Relaxed structures: F-43m BeSe(100) on F-43m BeTe(110)

10 cells of BeSe(100) on 6 of BeTe(110), with [02-1] along [001]; the film is strained by +3.9% and −2.1% in the plane and −0.6% along its normal. The learned potential PET-MAD placed the film on the substrate, for up to three pairs of terminations. DFT then relaxed up to 6 Å on each side of the interface, with the rest of the substrate held and the rest of the film rigid, and the same atoms of each slab alone.

The interface (130 Be, 70 Se and 60 Te atoms), relaxed in r2SCAN+rVV10:
260
Lattice="0 11.2897 0 -11.9745 0 0 0 0 50.4" pbc="T T F"
Te -11.969 1.301 6.864
Te -7.978 1.301 6.864
Te -3.986 1.301 6.864
Te -11.969 6.946 6.864
Te -7.978 6.946 6.864
Te -3.986 6.946 6.864
Be -9.974 2.413 7.505
Be -5.982 2.413 7.505
Be -1.991 2.413 7.505
Be -9.974 8.058 7.505
Be -5.982 8.058 7.505
Be -1.991 8.058 7.505
Be -11.972 0.013 8.946
Be -7.981 0.013 8.946
Be -3.989 0.013 8.946
Be -11.972 5.658 8.946
Be -7.981 5.658 8.946
Be -3.989 5.658 8.946
Te -9.976 4.237 9.028
Te -5.985 4.237 9.028
Te -1.993 4.237 9.028
Te -9.976 9.882 9.028
Te -5.985 9.882 9.028
Te -1.993 9.882 9.028
Te -11.973 1.399 10.993
Te -7.981 1.399 10.993
Te -3.99 1.399 10.993
Be -9.977 2.812 11.019
Be -5.985 2.812 11.019
Be -1.994 2.812 11.019
Te -11.973 7.044 10.993
Te -7.981 7.044 10.993
Te -3.99 7.044 10.993
Be -9.977 8.457 11.019
Be -5.985 8.457 11.019
Be -1.994 8.457 11.019
Be -7.983 0 12.989
Be -3.992 0 12.989
Be 0 0 12.989
Te -9.979 4.234 12.989
Te -5.987 4.234 12.989
Te -1.996 4.234 12.989
Be -7.983 5.645 12.989
Be -3.992 5.645 12.989
Be 0 5.645 12.989
Te -9.979 9.879 12.989
Te -5.987 9.879 12.989
Te -1.996 9.879 12.989
Te -7.983 1.411 14.985
Te -3.992 1.411 14.985
Te 0 1.411 14.985
Be -9.979 2.822 14.985
Be -5.987 2.822 14.985
Be -1.996 2.822 14.985
Te -7.983 7.056 14.985
Te -3.992 7.056 14.985
Te 0 7.056 14.985
Be -9.979 8.467 14.985
Be -5.987 8.467 14.985
Be -1.996 8.467 14.985
Be -7.983 0 16.981
Be -3.992 0 16.981
Be 0 0 16.981
Te -9.979 4.234 16.981
Te -5.987 4.234 16.981
Te -1.996 4.234 16.981
Be -7.983 5.645 16.981
Be -3.992 5.645 16.981
Be 0 5.645 16.981
Te -9.979 9.879 16.981
Te -5.987 9.879 16.981
Te -1.996 9.879 16.981
Te -7.983 1.411 18.976
Te -3.992 1.411 18.976
Te 0 1.411 18.976
Be -9.979 2.822 18.976
Be -5.987 2.822 18.976
Be -1.996 2.822 18.976
Te -7.983 7.056 18.976
Te -3.992 7.056 18.976
Te 0 7.056 18.976
Be -9.979 8.467 18.976
Be -5.987 8.467 18.976
Be -1.996 8.467 18.976
Te -2.01 4.224 20.946
Be -4.003 5.628 20.946
Be -0.01 5.628 20.937
Te -9.96 9.873 20.945
Be -11.948 0.001 20.954
Be -7.99 0.021 20.967
Te -9.975 4.239 20.985
Te -5.995 4.218 20.998
Be -7.981 5.652 21.016
Te -5.999 9.882 20.951
Te -1.991 9.888 20.966
Be -3.998 11.278 20.955
Te -11.951 1.485 22.916
Te -4.006 7.067 22.93
Te -0.007 7.093 22.889
Be -9.943 8.447 22.93
Be -6.051 8.422 22.898
Be -2.02 8.442 22.943
Te -4.007 1.407 22.959
Te -7.995 1.465 22.991
Be -5.962 2.833 23.048
Be -1.995 2.838 22.958
Be -9.975 2.911 23.06
Te -7.975 6.986 23.065
Be -11.95 5.331 24.436
Be -3.901 5.3 24.509
Be -8.115 10.919 24.476
Be -11.962 11.028 24.474
Be -4.094 11.028 24.647
Te -6.094 9.735 24.942
Te -2.026 9.897 24.928
Te -1.926 4.123 24.994
Te -10.07 9.733 24.96
Te -5.859 4.122 25.116
Te -9.951 4.289 25.126
Be -7.9 5.636 25.28
Be -6.563 8.252 27.019
Be -4.529 3.321 27.271
Se -7.545 6.449 27.294
Be -1.779 9.828 27.447
Be -11.17 5.239 27.467
Se -4.728 1.372 27.938
Se -10.923 7.222 27.96
Se -1.072 0.379 28.053
Se -8.212 2.83 28.063
Se -3.525 4.953 28.097
Be -8.891 0.963 28.224
Se -0.003 3.522 28.183
Se -2.468 8.054 28.177
Se -9.519 10.36 28.241
Se -5.859 9.556 28.413
Be -9.104 6.694 29.165
Be -2.923 0.905 29.305
Be -6.465 2.026 29.313
Be -10.129 3.199 29.417
Be -1.73 4.255 29.405
Be -0.645 7.644 29.396
Be -11.355 11.034 29.426
Be -4.095 8.797 29.486
Be -7.709 9.937 29.537
Be -4.916 5.306 29.662
Se -9.494 4.933 30.615
Se -7.111 0.401 30.743
Se -10.709 1.472 30.716
Se -2.354 2.571 30.688
Se -5.93 3.715 30.686
Se -1.154 5.953 30.723
Se -8.352 8.189 30.682
Se -11.938 9.338 30.712
Se -3.506 10.535 30.716
Se -4.727 7.115 30.78
Be -7.743 4.318 31.935
Be -11.308 5.428 31.936
Be -10.136 8.797 31.947
Be -8.925 0.916 31.976
Be -0.557 2.04 31.955
Be -4.112 3.147 31.962
Be -2.906 6.542 31.99
Be -6.556 7.664 31.967
Be -1.734 9.944 31.956
Be -5.3 11.072 31.959
Se -1.138 0.342 33.262
Se -4.73 1.471 33.262
Se -8.322 2.6 33.262
Se -11.915 3.729 33.262
Se -3.533 4.858 33.262
Se -7.125 5.987 33.262
Se -10.717 7.116 33.262
Se -2.335 8.245 33.262
Se -5.928 9.373 33.262
Se -9.52 10.502 33.262
Be -2.934 0.905 34.52
Be -6.526 2.034 34.52
Be -10.119 3.163 34.52
Be -1.737 4.292 34.52
Be -5.329 5.421 34.52
Be -8.921 6.55 34.52
Be -0.539 7.679 34.52
Be -4.131 8.808 34.52
Be -7.724 9.937 34.52
Be -11.316 11.066 34.52
Se -7.125 0.342 35.823
Se -10.717 1.471 35.823
Se -2.335 2.6 35.823
Se -5.928 3.729 35.823
Se -9.52 4.858 35.823
Se -1.138 5.987 35.823
Se -4.73 7.116 35.823
Se -8.322 8.245 35.823
Se -11.915 9.373 35.823
Se -3.533 10.502 35.823
Be -8.921 0.905 37.082
Be -0.539 2.034 37.082
Be -4.131 3.163 37.082
Be -7.724 4.292 37.082
Be -11.316 5.421 37.082
Be -2.934 6.55 37.082
Be -6.526 7.679 37.082
Be -10.119 8.808 37.082
Be -1.737 9.937 37.082
Be -5.329 11.066 37.082
Se -1.138 0.342 38.384
Se -4.73 1.471 38.384
Se -8.322 2.6 38.384
Se -11.915 3.729 38.384
Se -3.533 4.858 38.384
Se -7.125 5.987 38.384
Se -10.717 7.116 38.384
Se -2.335 8.245 38.384
Se -5.928 9.373 38.384
Se -9.52 10.502 38.384
Be -2.934 0.906 39.63
Be -6.527 2.036 39.621
Be -10.119 3.164 39.63
Be -1.737 4.294 39.621
Be -5.329 5.422 39.63
Be -8.922 6.552 39.621
Be -0.539 7.68 39.63
Be -4.132 8.81 39.621
Be -7.724 9.938 39.63
Be -11.316 11.068 39.621
Se -7.124 0.348 40.927
Se -10.719 1.466 40.928
Se -2.334 2.606 40.927
Se -5.929 3.724 40.928
Se -9.519 4.864 40.927
Se -1.139 5.982 40.928
Se -4.729 7.122 40.927
Se -8.324 8.24 40.928
Se -11.914 9.38 40.927
Se -3.534 10.498 40.928
Be -8.924 0.901 42.21
Be -0.542 2.032 42.206
Be -4.134 3.159 42.21
Be -7.727 4.29 42.206
Be -11.318 5.417 42.21
Be -2.937 6.548 42.206
Be -6.529 7.675 42.21
Be -10.122 8.806 42.206
Be -1.739 9.933 42.21
Be -5.332 11.064 42.206
Se -1.266 0.383 43.548
Be -6.532 2.039 43.537
Se -8.451 2.641 43.548
Be -1.742 4.297 43.537
Se -3.661 4.899 43.548
Be -8.927 6.555 43.537
Se -10.846 7.157 43.548
Be -4.137 8.813 43.537
Se -6.056 9.415 43.548
Be -11.321 11.071 43.537
Se -4.614 1.423 43.55
Se -11.799 3.681 43.55
Se -7.009 5.939 43.55
Se -2.219 8.197 43.55
Se -9.404 10.455 43.55

The strained slab of F-43m BeSe(100) alone (70 Be and 70 Se atoms), relaxed in r2SCAN+rVV10:
140
Lattice="0 11.2897 0 -11.9745 0 0 0 0 28.8" pbc="T T F"
Be -8.923 0.912 6.566
Be -4.133 3.169 6.564
Be -11.319 5.427 6.565
Be -6.528 7.685 6.566
Be -1.739 9.943 6.564
Se -1.087 0.52 6.715
Se -4.785 1.302 6.716
Se -8.272 2.779 6.716
Se -11.971 3.56 6.717
Se -3.482 5.037 6.715
Se -7.18 5.818 6.717
Se -10.667 7.294 6.717
Se -2.391 8.075 6.716
Se -5.877 9.552 6.717
Se -9.576 10.335 6.717
Be -2.936 0.912 8.032
Be -6.528 2.041 8.027
Be -10.121 3.17 8.032
Be -1.74 4.299 8.027
Be -5.331 5.427 8.032
Be -8.924 6.557 8.027
Be -0.542 7.686 8.032
Be -4.133 8.815 8.027
Be -7.726 9.944 8.032
Be -11.319 11.073 8.027
Se -7.133 0.351 9.35
Se -2.344 2.608 9.35
Se -5.924 3.73 9.349
Se -9.529 4.866 9.35
Se -1.134 5.988 9.35
Se -4.739 7.125 9.349
Se -8.318 8.247 9.35
Se -11.923 9.383 9.35
Se -3.528 10.505 9.35
Se -10.714 1.473 9.35
Be -8.923 0.912 10.598
Be -0.542 2.041 10.593
Be -4.134 3.17 10.598
Be -7.726 4.299 10.592
Be -11.318 5.428 10.598
Be -2.936 6.557 10.592
Be -6.528 7.686 10.598
Be -10.121 8.815 10.593
Be -1.739 9.944 10.598
Be -5.331 11.073 10.593
Se -1.14 0.348 11.899
Se -4.733 1.477 11.899
Se -8.325 2.606 11.899
Se -11.917 3.735 11.899
Se -3.535 4.863 11.899
Se -7.128 5.992 11.899
Se -10.72 7.121 11.899
Se -2.338 8.25 11.899
Se -5.93 9.379 11.899
Se -9.522 10.508 11.899
Be -2.937 0.911 13.158
Be -6.529 2.04 13.158
Be -10.121 3.169 13.158
Be -1.739 4.298 13.158
Be -5.331 5.427 13.158
Be -8.924 6.556 13.158
Be -0.541 7.685 13.158
Be -4.134 8.814 13.158
Be -7.726 9.943 13.158
Be -11.319 11.072 13.158
Se -7.128 0.348 14.46
Se -10.72 1.477 14.46
Se -2.338 2.606 14.46
Se -5.93 3.735 14.46
Se -9.522 4.863 14.46
Se -1.14 5.992 14.46
Se -4.733 7.121 14.46
Se -8.325 8.25 14.46
Se -11.917 9.379 14.46
Se -3.535 10.508 14.46
Be -8.924 0.911 15.719
Be -0.541 2.04 15.719
Be -4.134 3.169 15.719
Be -7.726 4.298 15.719
Be -11.319 5.427 15.719
Be -2.937 6.556 15.719
Be -6.529 7.685 15.719
Be -10.121 8.814 15.719
Be -1.739 9.943 15.719
Be -5.331 11.072 15.719
Se -1.14 0.348 17.022
Se -4.733 1.477 17.022
Se -8.325 2.606 17.022
Se -11.917 3.735 17.022
Se -3.535 4.863 17.022
Se -7.128 5.992 17.022
Se -10.72 7.121 17.022
Se -2.338 8.25 17.022
Se -5.93 9.379 17.022
Se -9.522 10.508 17.022
Be -2.937 0.912 18.268
Be -6.529 2.042 18.259
Be -10.121 3.17 18.268
Be -1.739 4.3 18.259
Be -5.332 5.428 18.268
Be -8.924 6.558 18.259
Be -0.542 7.686 18.268
Be -4.134 8.815 18.259
Be -7.727 9.944 18.268
Be -11.319 11.073 18.259
Se -7.127 0.354 19.565
Se -10.721 1.472 19.566
Se -2.337 2.612 19.565
Se -5.931 3.73 19.566
Se -9.522 4.87 19.565
Se -1.141 5.988 19.566
Se -4.732 7.128 19.565
Se -8.326 8.246 19.566
Se -11.917 9.385 19.565
Se -3.536 10.504 19.566
Be -8.926 0.907 20.847
Be -0.544 2.038 20.843
Be -4.136 3.165 20.847
Be -7.729 4.296 20.843
Be -11.321 5.423 20.847
Be -2.939 6.554 20.843
Be -6.531 7.681 20.847
Be -10.124 8.812 20.843
Be -1.741 9.938 20.847
Be -5.334 11.069 20.843
Se -1.269 0.389 22.186
Se -4.616 1.429 22.188
Be -6.534 2.045 22.174
Se -8.454 2.647 22.186
Se -11.801 3.687 22.188
Be -1.744 4.303 22.174
Se -3.664 4.905 22.186
Se -7.011 5.945 22.188
Be -8.929 6.561 22.174
Se -10.848 7.163 22.186
Se -2.221 8.203 22.188
Be -4.139 8.819 22.174
Se -6.059 9.421 22.186
Se -9.406 10.46 22.188
Be -11.324 11.077 22.174

The interface (130 Be, 70 Se and 60 Te atoms), relaxed in r2SCAN+rVV10:
260
Lattice="0 11.2897 0 -11.9745 0 0 0 0 51.2" pbc="T T F"
Te -11.969 1.301 6.761
Te -7.978 1.301 6.761
Te -3.986 1.301 6.761
Te -11.969 6.946 6.761
Te -7.978 6.946 6.761
Te -3.986 6.946 6.761
Be -9.974 2.413 7.402
Be -5.982 2.413 7.402
Be -1.991 2.413 7.402
Be -9.974 8.058 7.402
Be -5.982 8.058 7.402
Be -1.991 8.058 7.402
Be -11.972 0.013 8.842
Be -7.981 0.013 8.842
Be -3.989 0.013 8.842
Be -11.972 5.658 8.842
Be -7.981 5.658 8.842
Be -3.989 5.658 8.842
Te -9.976 4.237 8.925
Te -5.985 4.237 8.925
Te -1.993 4.237 8.925
Te -9.976 9.882 8.925
Te -5.985 9.882 8.925
Te -1.993 9.882 8.925
Te -11.973 1.399 10.889
Te -7.981 1.399 10.889
Te -3.99 1.399 10.889
Be -9.977 2.812 10.915
Be -5.985 2.812 10.915
Be -1.994 2.812 10.915
Te -11.973 7.044 10.889
Te -7.981 7.044 10.889
Te -3.99 7.044 10.889
Be -9.977 8.457 10.915
Be -5.985 8.457 10.915
Be -1.994 8.457 10.915
Be -7.983 0 12.886
Be -3.992 0 12.886
Be 0 0 12.886
Te -9.979 4.234 12.886
Te -5.987 4.234 12.886
Te -1.996 4.234 12.886
Be -7.983 5.645 12.886
Be -3.992 5.645 12.886
Be 0 5.645 12.886
Te -9.979 9.879 12.886
Te -5.987 9.879 12.886
Te -1.996 9.879 12.886
Te -7.983 1.411 14.881
Te -3.992 1.411 14.881
Te 0 1.411 14.881
Be -9.979 2.822 14.881
Be -5.987 2.822 14.881
Be -1.996 2.822 14.881
Te -7.983 7.056 14.881
Te -3.992 7.056 14.881
Te 0 7.056 14.881
Be -9.979 8.467 14.881
Be -5.987 8.467 14.881
Be -1.996 8.467 14.881
Be -7.983 0 16.877
Be -3.992 0 16.877
Be 0 0 16.877
Te -9.979 4.234 16.877
Te -5.987 4.234 16.877
Te -1.996 4.234 16.877
Be -7.983 5.645 16.877
Be -3.992 5.645 16.877
Be 0 5.645 16.877
Te -9.979 9.879 16.877
Te -5.987 9.879 16.877
Te -1.996 9.879 16.877
Te -7.983 1.411 18.873
Te -3.992 1.411 18.873
Te 0 1.411 18.873
Be -9.979 2.822 18.873
Be -5.987 2.822 18.873
Be -1.996 2.822 18.873
Te -7.983 7.056 18.873
Te -3.992 7.056 18.873
Te 0 7.056 18.873
Be -9.979 8.467 18.873
Be -5.987 8.467 18.873
Be -1.996 8.467 18.873
Te -1.952 4.212 20.837
Be -3.931 5.612 20.847
Te -5.964 9.822 20.83
Be -11.95 11.216 20.832
Be -3.991 11.249 20.828
Te -9.941 4.242 20.862
Te -5.952 4.22 20.914
Be -11.968 5.626 20.858
Be -7.933 5.624 20.877
Te -9.949 9.819 20.91
Te -1.983 9.82 20.929
Be -7.948 11.251 20.861
Be -9.917 2.508 22.474
Te -3.968 1.414 22.747
Te -11.931 1.355 22.789
Be -1.954 2.746 22.772
Be -5.91 8.318 22.761
Te -7.903 1.354 22.906
Te -11.906 6.933 22.908
Te -3.878 6.918 22.91
Te -7.934 6.965 22.898
Be -5.949 2.838 22.968
Be -9.916 8.396 22.954
Be -1.882 8.388 22.975
Be -3.855 5.08 24.488
Be -3.863 11.104 24.516
Te -5.707 9.649 24.636
Be -0.623 5.653 24.84
Be -7.708 10.979 24.755
Be -11.753 0.078 24.878
Te -1.957 3.756 24.942
Te -9.957 9.829 24.91
Te -1.783 9.944 24.952
Te -5.903 4.134 25.204
Be -8.063 6.156 25.209
Te -9.76 4.693 25.931
Se -11.047 1.52 26.381
Se -7.892 7.941 26.413
Se -3.884 0.672 26.491
Se -1.015 6.849 26.528
Se -7.364 0.859 26.576
Be -5.496 2.172 26.825
Be -9.745 8.782 27.331
Be -2.35 10.398 27.412
Be -11.436 5.664 27.558
Be -5.678 0.019 27.748
Be -9.266 1.082 27.658
Be -0.434 2.104 27.842
Be -8.385 4.475 27.853
Be -2.626 6.625 27.935
Be -6.825 7.735 28.115
Se -3.68 4.978 28.781
Se -9.661 10.546 28.837
Se -1.393 0.498 28.907
Se -0.147 3.96 28.903
Se -10.738 7.306 28.863
Se -2.58 8.579 28.858
Se -6.056 9.515 29.011
Se -5.157 1.756 29.071
Se -8.667 2.728 29.059
Se -7.258 5.916 29.088
Be -1.978 4.491 30.134
Be -0.654 7.883 30.109
Be -11.499 11.147 30.122
Be -3.201 1.136 30.172
Be -5.346 5.478 30.211
Be -9.102 6.679 30.249
Be -7.931 10.077 30.2
Be -6.846 2.213 30.325
Be -10.417 3.341 30.256
Be -4.287 8.969 30.257
Se -1.321 6.183 31.448
Se -7.366 0.464 31.545
Se -10.949 1.58 31.482
Se -2.536 2.789 31.487
Se -9.745 5.007 31.543
Se -4.912 7.25 31.506
Se -8.508 8.385 31.519
Se -0.129 9.522 31.486
Se -3.732 10.698 31.511
Se -6.117 3.881 31.574
Be -9.123 1.061 32.76
Be -0.741 2.19 32.76
Be -4.333 3.319 32.76
Be -7.926 4.448 32.76
Be -11.518 5.577 32.76
Be -3.136 6.705 32.76
Be -6.728 7.835 32.76
Be -10.321 8.963 32.76
Be -1.938 10.092 32.76
Be -5.531 11.221 32.76
Se -1.34 0.497 34.063
Se -4.932 1.626 34.063
Se -8.524 2.755 34.063
Se -0.142 3.884 34.063
Se -3.735 5.013 34.063
Se -7.327 6.142 34.063
Se -10.919 7.271 34.063
Se -2.537 8.4 34.063
Se -6.129 9.529 34.063
Se -9.722 10.658 34.063
Be -3.136 1.061 35.322
Be -6.728 2.19 35.322
Be -10.321 3.319 35.322
Be -1.938 4.448 35.322
Be -5.531 5.577 35.322
Be -9.123 6.705 35.322
Be -0.741 7.835 35.322
Be -4.333 8.963 35.322
Be -7.926 10.092 35.322
Be -11.518 11.221 35.322
Se -7.327 0.497 36.624
Se -10.919 1.626 36.624
Se -2.537 2.755 36.624
Se -6.129 3.884 36.624
Se -9.722 5.013 36.624
Se -1.34 6.142 36.624
Se -4.932 7.271 36.624
Se -8.524 8.4 36.624
Se -0.142 9.529 36.624
Se -3.735 10.658 36.624
Be -9.123 1.061 37.883
Be -0.741 2.19 37.883
Be -4.333 3.319 37.883
Be -7.926 4.448 37.883
Be -11.518 5.577 37.883
Be -3.136 6.705 37.883
Be -6.728 7.835 37.883
Be -10.321 8.963 37.883
Be -1.938 10.092 37.883
Be -5.531 11.221 37.883
Se -1.341 0.497 39.186
Se -4.932 1.625 39.169
Se -8.526 2.755 39.186
Se -0.142 3.883 39.169
Se -3.736 5.013 39.186
Se -7.327 6.141 39.169
Se -10.921 7.271 39.186
Se -2.537 8.399 39.169
Se -6.131 9.529 39.186
Se -9.722 10.657 39.169
Be -3.162 1.064 40.425
Be -6.704 2.187 40.422
Be -10.347 3.322 40.425
Be -1.915 4.445 40.422
Be -5.557 5.58 40.425
Be -9.099 6.703 40.422
Be -0.767 7.838 40.425
Be -4.309 8.961 40.422
Be -7.952 10.096 40.425
Be -11.494 11.219 40.422
Se -7.328 0.498 41.722
Se -2.538 2.756 41.722
Se -9.723 5.014 41.722
Se -4.933 7.272 41.722
Se -0.143 9.53 41.722
Se -10.921 1.625 41.754
Se -6.131 3.883 41.754
Se -1.341 6.141 41.754
Se -8.526 8.399 41.754
Se -3.736 10.657 41.754
Be -8.972 1.492 42.861
Be -0.895 1.756 42.86
Be -4.182 3.75 42.861
Be -8.079 4.014 42.86
Be -11.367 6.008 42.861
Be -3.29 6.272 42.86
Be -6.577 8.266 42.861
Be -10.474 8.53 42.86
Be -1.787 10.524 42.861
Be -5.685 10.788 42.86
Se -1.348 0.498 44.417
Se -8.533 2.756 44.417
Se -3.743 5.014 44.417
Se -10.928 7.272 44.417
Se -6.138 9.53 44.417

The strained slab of F-43m BeSe(100) alone (70 Be and 70 Se atoms), relaxed in r2SCAN+rVV10:
140
Lattice="0 11.2897 0 -11.9745 0 0 0 0 32" pbc="T T F"
Se -10.834 1.344 6.909
Se -6.043 3.602 6.909
Se -1.254 5.86 6.909
Se -8.438 8.118 6.909
Se -3.649 10.378 6.909
Be -9.515 0.929 8.422
Be -0.178 1.76 8.422
Be -4.725 3.187 8.422
Be -7.362 4.018 8.422
Be -11.91 5.444 8.422
Be -2.572 6.276 8.422
Be -7.12 7.703 8.422
Be -9.757 8.534 8.422
Be -2.33 9.961 8.422
Be -4.967 10.792 8.422
Se -1.254 0.215 9.586
Se -4.846 1.344 9.627
Se -8.439 2.473 9.586
Se -0.057 3.602 9.626
Se -3.649 4.731 9.586
Se -7.241 5.86 9.626
Se -10.834 6.989 9.586
Se -2.451 8.118 9.626
Se -6.043 9.247 9.586
Se -9.636 10.376 9.626
Be -3.036 0.805 10.873
Be -6.657 1.881 10.874
Be -10.221 3.063 10.873
Be -1.867 4.139 10.873
Be -5.431 5.321 10.874
Be -9.052 6.397 10.873
Be -0.641 7.579 10.873
Be -4.262 8.656 10.873
Be -7.826 9.837 10.873
Be -11.447 10.913 10.873
Se -7.242 0.214 12.189
Se -10.834 1.343 12.162
Se -2.452 2.472 12.189
Se -6.044 3.601 12.162
Se -9.636 4.73 12.189
Se -1.254 5.859 12.162
Se -4.846 6.989 12.189
Se -8.439 8.117 12.162
Se -0.057 9.246 12.189
Se -3.649 10.375 12.163
Be -9.038 0.778 13.422
Be -0.656 1.907 13.422
Be -4.248 3.036 13.422
Be -7.841 4.165 13.422
Be -11.433 5.294 13.422
Be -3.051 6.423 13.422
Be -6.643 7.552 13.422
Be -10.235 8.681 13.422
Be -1.853 9.81 13.422
Be -5.446 10.938 13.422
Se -1.254 0.214 14.725
Se -4.847 1.343 14.725
Se -8.439 2.472 14.725
Se -0.057 3.601 14.725
Se -3.649 4.73 14.725
Se -7.242 5.859 14.725
Se -10.834 6.988 14.725
Se -2.452 8.117 14.725
Se -6.044 9.246 14.725
Se -9.637 10.375 14.725
Be -3.051 0.778 15.983
Be -6.643 1.907 15.983
Be -10.235 3.036 15.983
Be -1.853 4.165 15.983
Be -5.446 5.294 15.983
Be -9.038 6.423 15.983
Be -0.656 7.552 15.983
Be -4.248 8.681 15.983
Be -7.841 9.81 15.983
Be -11.433 10.938 15.983
Se -7.242 0.214 17.286
Se -10.834 1.343 17.286
Se -2.452 2.472 17.286
Se -6.044 3.601 17.286
Se -9.637 4.73 17.286
Se -1.254 5.859 17.286
Se -4.847 6.988 17.286
Se -8.439 8.117 17.286
Se -0.057 9.246 17.286
Se -3.649 10.375 17.286
Be -9.038 0.778 18.545
Be -0.656 1.907 18.545
Be -4.248 3.036 18.545
Be -7.841 4.165 18.545
Be -11.433 5.294 18.545
Be -3.051 6.423 18.545
Be -6.643 7.552 18.545
Be -10.235 8.681 18.545
Be -1.853 9.81 18.545
Be -5.446 10.938 18.545
Se -1.256 0.214 19.848
Se -4.847 1.343 19.831
Se -8.441 2.473 19.848
Se -0.057 3.6 19.831
Se -3.651 4.73 19.848
Se -7.242 5.858 19.831
Se -10.836 6.988 19.848
Se -2.452 8.116 19.831
Se -6.046 9.246 19.848
Se -9.636 10.374 19.831
Be -3.077 0.781 21.086
Be -6.619 1.904 21.084
Be -10.262 3.039 21.086
Be -1.829 4.162 21.084
Be -5.472 5.297 21.086
Be -9.014 6.42 21.084
Be -0.682 7.555 21.086
Be -4.224 8.678 21.084
Be -7.867 9.813 21.086
Be -11.409 10.936 21.084
Se -7.242 0.215 22.384
Se -10.836 1.342 22.416
Se -2.453 2.473 22.384
Se -6.046 3.6 22.416
Se -9.637 4.731 22.384
Se -1.256 5.858 22.416
Se -4.848 6.989 22.384
Se -8.441 8.116 22.416
Se -0.058 9.247 22.384
Se -3.651 10.374 22.416
Be -8.887 1.209 23.523
Be -0.81 1.474 23.522
Be -4.097 3.467 23.523
Be -7.994 3.732 23.522
Be -11.282 5.725 23.523
Be -3.204 5.989 23.522
Be -6.492 7.983 23.523
Be -10.389 8.247 23.522
Be -1.702 10.241 23.523
Be -5.599 10.505 23.522
Se -1.263 0.215 25.078
Se -8.448 2.473 25.078
Se -3.658 4.731 25.078
Se -10.843 6.989 25.078
Se -6.053 9.247 25.078
